Relaxed surfaces of ScSbO3 (R3m)

Miller indices refer to the conventional cell with roughly a = 5.9 Å, c = 7.4 Å. A slab's termination, or an adsorbate's site, needn't be the most stable one. Unless it was free, the lattice is the bulk crystal's, which may come from another functional.

A (10-11) slab (24 O, 8 Sb and 8 Sc atoms), relaxed in r2SCAN with the first 18 atoms held:
40
Lattice="5.8572 0 0 0 6.0177 0 0 0 31.6833" pbc="T T F"
O 0 0.609 12.191
O 2.929 3.618 12.191
Sc 0 0.264 14.189
Sc 2.929 3.273 14.189
O 1.33 2.062 14.482
O 4.528 2.062 14.482
O 1.599 5.071 14.482
O 4.258 5.071 14.482
Sb 0 2.697 15.842
Sb 2.929 5.706 15.842
O 0 0.767 16.387
O 2.929 3.776 16.387
Sc 0 0.423 18.385
Sc 2.929 3.431 18.385
O 1.33 2.22 18.678
O 4.528 2.22 18.678
O 1.599 5.229 18.678
O 4.258 5.229 18.678
O 2.435 2.77 8.011
O 0.275 0.594 8.076
Sb 0.531 2.487 8.054
Sc 5.832 0.074 9.939
Sc 2.92 3.17 9.855
O 1.075 2.128 10.177
O 4.276 4.822 10.249
O 4.372 1.826 10.348
O 1.606 4.942 10.285
Sb 2.952 5.524 11.607
Sb 5.653 2.545 11.689
Sb 0 2.865 20.021
Sb 2.929 5.876 20.031
O 0 0.933 20.579
O 2.929 3.94 20.598
Sc 0 0.688 22.556
Sc 2.929 3.699 22.578
O 1.612 5.39 22.944
O 4.246 5.39 22.944
O 1.6 2.07 22.966
O 4.259 2.07 22.966
Sb 2.929 0.722 23.832

A (11-20) slab (15 O, 5 Sb and 5 Sc atoms), relaxed in r2SCAN:
25
Lattice="4.1988 0 0 0.2269 6.0134 0 0 0 29.2738" pbc="T T F"
O 0.175 1.532 7.469
Sb 1.621 2.246 8.511
O 2.126 0.318 8.8
Sc 4.085 0.115 8.948
O 0.358 1.771 10.093
O 0.469 4.754 10.394
Sc 0.125 2.973 11.698
O 2.34 3.392 11.725
Sb 1.869 5.328 11.726
O 0.477 4.757 13.045
O 0.367 1.752 13.305
O 2.219 0.387 14.637
Sb 1.746 2.339 14.637
Sc 0.23 5.987 14.637
O 0.367 1.752 15.969
O 0.477 4.757 16.229
O 2.34 3.392 17.549
Sb 1.869 5.328 17.547
Sc 0.125 2.973 17.576
O 0.469 4.754 18.88
O 0.358 1.771 19.181
Sc 4.085 0.115 20.326
O 2.126 0.318 20.473
Sb 1.621 2.246 20.762
O 0.175 1.532 21.805

A (10-11) slab (24 O, 8 Sb and 8 Sc atoms), relaxed in r2SCAN with the first 20 atoms held:
40
Lattice="5.8572 0 0 0 6.0177 0 0 0 29.6855" pbc="T T F"
Sc 0 0.106 11.646
Sc 2.929 3.115 11.646
O 1.33 1.903 11.939
O 4.528 1.903 11.939
O 1.599 4.912 11.939
O 4.258 4.912 11.939
Sb 0 2.538 13.298
Sb 2.929 5.547 13.298
O 0 0.609 13.844
O 2.929 3.618 13.844
Sc 0 0.264 15.842
Sc 2.929 3.273 15.842
O 1.33 2.062 16.135
O 4.528 2.062 16.135
O 1.599 5.071 16.135
O 4.258 5.071 16.135
Sb 0 2.697 17.494
Sb 2.929 5.706 17.494
O 0 0.767 18.04
O 2.929 3.776 18.04
Sc 2.928 2.984 7.624
Sc 0 5.993 7.624
O 1.323 1.787 7.706
O 4.532 1.786 7.707
O 1.605 4.796 7.706
O 4.253 4.795 7.707
Sb 0 2.452 9.113
Sb 2.929 5.461 9.113
O 0.001 0.48 9.595
O 2.928 3.489 9.595
O 4.62 2.431 20.015
O 4.166 5.439 20.015
Sc 0.091 0.408 20.064
Sc 2.837 3.417 20.064
O 1.343 2.108 20.494
O 1.585 5.117 20.494
Sb 5.58 2.818 21.699
Sb 3.206 5.827 21.699
O 5.224 0.889 22.061
O 3.562 3.898 22.061

A (10-10) slab (42 O, 14 Sb and 14 Sc atoms), relaxed in r2SCAN with the first 26 atoms held:
70
Lattice="7.4665 0 0 0 11.7145 0 0 0 26.7359" pbc="T T F"
O 6.566 2.929 11.444
O 6.566 8.786 11.444
Sc 2.425 0 11.599
Sb 5.366 0 11.599
Sc 2.425 5.857 11.599
Sb 5.366 5.857 11.599
O 1.588 1.599 12.523
O 1.588 4.258 12.523
O 1.588 7.456 12.523
O 1.588 10.116 12.523
O 4.077 0 13.135
O 4.077 5.857 13.135
Sb 2.877 2.929 13.29
Sc 7.403 2.929 13.29
Sb 2.877 8.786 13.29
Sc 7.403 8.786 13.29
O 6.566 1.33 14.213
O 6.566 4.528 14.213
O 6.566 7.187 14.213
O 6.566 10.385 14.213
O 1.588 2.929 14.826
O 1.588 8.786 14.826
Sb 0.389 0 14.981
Sc 4.914 0 14.981
Sb 0.389 5.857 14.981
Sc 4.914 5.857 14.981
O 1.326 0.583 7.107
O 1.326 6.44 7.107
Sb 2.98 0.527 8.134
Sb 2.98 6.384 8.134
O 3.389 2.396 8.432
O 3.389 8.254 8.432
Sc 7.461 0.12 8.452
Sc 7.461 5.977 8.452
O 6.471 1.68 9.107
O 6.511 4.31 9.068
O 6.471 7.537 9.107
O 6.511 10.167 9.068
O 1.618 0.153 9.703
O 1.618 6.01 9.703
Sc 4.744 2.919 9.777
Sc 4.744 8.776 9.777
Sb 0.298 3.001 9.908
Sb 0.298 8.859 9.908
O 4.066 4.542 10.818
O 4.066 10.4 10.818
O 4.095 1.348 10.901
O 4.095 7.205 10.901
O 3.619 4.751 16.09
O 3.619 10.608 16.09
O 4.214 1.631 16.206
O 4.214 7.488 16.206
O 6.556 5.775 16.466
O 6.556 11.632 16.466
Sc 2.418 2.777 16.717
Sc 2.418 8.634 16.717
Sb 5.55 2.561 17.404
Sb 5.55 8.418 17.404
O 1.504 1.237 17.504
O 1.504 7.094 17.504
O 1.507 4.384 17.874
O 1.507 10.241 17.874
Sb 3.296 5.283 17.975
Sb 3.296 11.14 17.975
Sc 0.087 0.104 18.138
Sc 0.087 5.962 18.138
O 3.915 3.309 18.288
O 3.915 9.166 18.288
O 6.035 1.244 18.752
O 6.035 7.101 18.752

A (01-12) slab (30 O, 10 Sb and 10 Sc atoms), relaxed in r2SCAN with the first 18 atoms held:
50
Lattice="7.2068 0 0 2.3141 6.8251 0 0 0 28.5684" pbc="T T F"
Sc 2.336 1.768 11.678
Sc 7.096 5.181 11.678
O 3.492 0.156 12.098
O 8.252 3.569 12.098
O 1.045 1.286 13.463
O 3.207 2.836 13.463
O 5.806 4.699 13.463
O 7.967 6.248 13.463
Sb 1.32 3.185 14.047
Sb 6.081 6.597 14.047
Sc 7.096 0.154 14.685
Sc 4.65 3.566 14.685
O 5.806 1.954 15.105
O 3.359 5.367 15.105
O 0.76 1.222 16.47
O 3.359 3.085 16.47
O 5.521 4.634 16.47
O 8.12 6.497 16.47
O 4.076 3.101 7.287
O 8.835 6.515 7.284
O 1.979 1.385 7.731
O 6.737 4.799 7.726
Sb 2.327 3.243 8.014
Sb 7.086 6.657 8.008
Sc 0.655 0.292 8.553
Sc 5.418 3.706 8.553
O 6.336 1.922 9.083
O 3.888 5.333 9.082
O 3.227 2.938 10.212
O 7.989 6.35 10.211
O 0.905 0.825 10.656
O 5.665 4.241 10.655
Sb 6.215 1.35 10.947
Sb 3.769 4.765 10.947
Sb 6.068 1.57 17.028
Sb 3.627 4.994 17.029
Sc 2.156 2.021 17.712
Sc 6.957 5.372 17.71
O 3.552 0.43 18.113
O 8.155 3.722 18.202
O 1.24 0.792 19.402
O 5.446 4.94 19.367
O 3.026 2.859 19.542
O 7.966 5.972 19.557
Sb 3.039 0.052 19.969
Sb 1.412 4.057 20.19
Sc 6.856 0.369 20.475
Sc 4.588 3.542 20.466
O 5.73 1.975 20.843
O 2.958 5.18 20.965
